Relaxed structures from a DFT study of the aqueous cleavage of the Si-Si bond of SiH2(OH)-SiH2SiH3 (a cluster model of silicon) by water; 3 further explicit waters

They can include metastable forms and fragments. Learned potentials proposed many of the starting structures.

The reactants' complex (16 H, 5 O and 3 Si atoms, singlet), relaxed in B3LYP-D4 in a continuum of water:
24
pbc="F F F"
O -0.047 -1.968 0.642
Si -0.573 -1.341 2.091
Si -1.179 0.922 1.876
Si 0.664 2.249 1.278
O 2.316 -1.06 -0.43
O -1.12 0.708 -2.351
O 1.575 0.408 -2.615
O -1.708 -1.763 -1.407
H -0.688 -1.922 -0.129
H 0.564 -1.482 3.034
H -1.719 -2.136 2.614
H -1.721 1.405 3.178
H -2.252 1.065 0.852
H 1.777 2.031 2.24
H 1.142 1.902 -0.084
H 0.307 3.693 1.296
H 2.854 -1.831 -0.66
H 1.489 -1.43 -0.036
H -0.131 0.665 -2.428
H -1.295 1.385 -1.681
H 2.058 1.246 -2.566
H 1.882 -0.112 -1.829
H -1.559 -0.843 -1.752
H -2.637 -1.787 -1.131

The products' complex (16 H, 5 O and 3 Si atoms, singlet), relaxed in B3LYP-D4 in a continuum of water:
24
pbc="F F F"
O 2.017 -0.584 0.284
Si 1.994 -0.326 -1.338
Si -1.783 -1.483 0.474
Si -0.296 -3.299 0.442
O -1.1 1.782 -1.746
O 0.497 -0.357 -2.014
O 1.257 1.393 1.935
O -0.998 2.64 0.892
H 1.737 0.157 0.888
H 2.743 -1.446 -1.941
H 2.63 0.986 -1.631
H -1.106 -0.217 0.837
H -2.84 -1.748 1.489
H 0.536 -3.318 1.674
H -1.077 -4.566 0.398
H 0.598 -3.273 -0.742
H -1.07 2.129 -0.823
H -0.822 2.523 -2.305
H -2.446 -1.321 -0.845
H -0.087 0.443 -1.915
H 1.94 2.072 2.045
H 0.471 1.874 1.582
H -1.79 2.333 1.363
H -1.005 3.605 0.995

An intermediate (16 H, 5 O and 3 Si atoms, singlet), relaxed in B3LYP-D4 in a continuum of water:
24
pbc="F F F"
O 0.742 1.267 -2.346
Si 1.598 0.138 -1.514
Si -0.849 -1.691 1.445
Si 1.137 -2.959 1.622
O 1.531 0.373 0.128
O -1.674 1.309 0.653
O -1.994 1.279 -1.962
O 0.422 2.737 1.054
H -0.241 1.27 -2.272
H 3.005 0.328 -1.913
H 1.09 -1.221 -1.807
H -1.419 -1.97 2.82
H -1.669 -2.66 0.618
H 2.117 -2.324 2.557
H 0.994 -4.369 2.105
H 1.853 -3.065 0.314
H 0.793 -0.099 0.592
H -0.882 1.947 0.816
H -1.324 0.339 0.898
H -1.848 1.303 -0.342
H -2.473 2.041 -2.331
H -2.462 0.495 -2.294
H 0.51 3.486 0.443
H 1.04 2.048 0.717

An intermediate (16 H, 5 O and 3 Si atoms, singlet), relaxed in B3LYP-D4 in a continuum of water:
24
pbc="F F F"
O -1.421 -0.579 -0.669
Si -1.34 -0.073 0.997
Si -0.352 1.995 1.575
Si 0.013 3.157 -0.435
O 0.373 -3.444 -0.055
O 0.267 -0.972 1.014
O 2.122 -0.389 -0.84
O 0.303 -1.777 -2.023
H -2.212 -0.25 -1.118
H -2.702 0.656 0.791
H -1.868 -0.934 2.107
H 0.954 1.974 2.303
H -1.284 2.834 2.388
H 0.471 4.561 -0.242
H -1.235 3.204 -1.248
H 1.047 2.469 -1.259
H 0.348 -2.604 0.484
H 1.222 -3.865 0.152
H 1.508 -0.493 -0.059
H 0.637 -0.96 1.909
H 1.115 -1.216 -1.763
H 2.114 0.557 -1.053
H 0.393 -2.595 -1.422
H -0.473 -1.257 -1.533
